Relaxed structures: Ba3O

Films of Ba3O with (110) faces were cut to different thicknesses. Each has the bulk's composition, and bare surfaces. The in-plane lattice was held at the bulk's, and all atoms relaxed.

Ba3O (Cmme), relaxed in PBEsol (GPAW):
{"group": "Cmme", "cell": {"a": 6.374, "b": 20.031, "c": 6.424}, "sites": [["Ba", "4g", 0, 0.25, 0.7478], ["Ba", "8m", 0, 0.0684, 0.2052], ["O", "4a", 0.25, 0, 0]]}

The (110) surface of Ba3O (Cmme), 6.0 Å film, relaxed in r2SCAN (VASP):
8
Lattice="6.6706 0 0 0 10.9006 0 0 0 18.191" pbc="T T F"
Ba 5.164 1.458 6.615
Ba 1.761 4.89 7.602
O 6.094 10.778 7.926
Ba 5.447 8.567 8.703
Ba 1.223 0.367 9.488
O 0.576 9.056 10.265
Ba 4.909 4.044 10.589
Ba 1.506 7.476 11.576

The (110) surface of Ba3O (Cmme), 6.0 Å film, relaxed in PBEsol (GPAW):
8
Lattice="6.4247 0 0 0 10.5076 0 0 0 18.191" pbc="T T F"
Ba 4.946 1.504 6.59
Ba 1.671 4.769 7.667
O 5.863 10.406 7.912
Ba 5.183 8.225 8.735
Ba 1.242 0.387 9.456
O 0.562 8.714 10.278
Ba 4.753 3.843 10.524
Ba 1.479 7.108 11.601

The (110) surface of Ba3O (Cmme), 9.0 Å film, relaxed in r2SCAN (VASP):
12
Lattice="6.6706 0 0 0 10.9006 0 0 0 21.1955" pbc="T T F"
Ba 5.365 1.472 6.481
O 6.235 10.722 7.737
Ba 1.858 4.851 7.987
Ba 5.422 8.633 8.644
Ba 1.352 0.296 9.373
Ba 5.143 3.975 10.598
O 0.048 9.426 10.598
Ba 1.352 7.655 11.822
Ba 5.422 10.218 12.551
Ba 1.858 3.1 13.208
O 6.235 8.13 13.459
Ba 5.365 6.479 14.714

The (110) surface of Ba3O (Cmme), 9.0 Å film, relaxed in PBEsol (GPAW):
12
Lattice="6.4247 0 0 0 10.5076 0 0 0 21.1955" pbc="T T F"
Ba 5.137 1.567 6.526
O 6.02 10.362 7.727
Ba 1.78 4.72 8.075
Ba 5.186 8.296 8.649
Ba 1.359 0.334 9.373
Ba 4.959 3.832 10.598
O 0.05 9.086 10.598
Ba 1.359 7.33 11.823
Ba 5.186 9.876 12.547
Ba 1.78 2.944 13.12
O 6.02 7.81 13.468
Ba 5.137 6.097 14.67

The (110) surface of Ba3O (Cmme), 12.0 Å film, relaxed in r2SCAN (VASP):
16
Lattice="6.6706 0 0 0 10.9006 0 0 0 24.2001" pbc="T T F"
Ba 5.248 1.434 6.535
O 6.174 10.64 7.688
Ba 1.753 4.735 8.135
Ba 5.377 8.523 8.567
Ba 1.291 0.206 9.314
O 0.004 9.318 10.518
Ba 5.012 3.869 10.822
Ba 1.34 7.645 11.766
Ba 5.33 10.223 12.434
Ba 1.658 3.098 13.378
O 6.666 8.55 13.682
Ba 5.38 6.762 14.886
Ba 1.294 9.345 15.633
Ba 4.918 2.232 16.065
O 0.496 7.228 16.512
Ba 1.422 5.533 17.665

The (110) surface of Ba3O (Cmme), 12.0 Å film, relaxed in PBEsol (GPAW):
16
Lattice="6.4247 0 0 0 10.5076 0 0 0 24.2001" pbc="T T F"
Ba 5.027 1.568 6.603
O 5.959 10.315 7.697
Ba 1.676 4.631 8.246
Ba 5.14 8.217 8.577
Ba 1.292 0.281 9.339
O 0.004 8.998 10.526
Ba 4.833 3.751 10.858
Ba 1.343 7.336 11.771
Ba 5.082 9.889 12.429
Ba 1.592 2.965 13.342
O 6.421 8.226 13.674
Ba 5.133 6.436 14.861
Ba 1.285 9.007 15.623
Ba 4.749 2.086 15.954
O 0.466 6.91 16.503
Ba 1.398 5.149 17.597
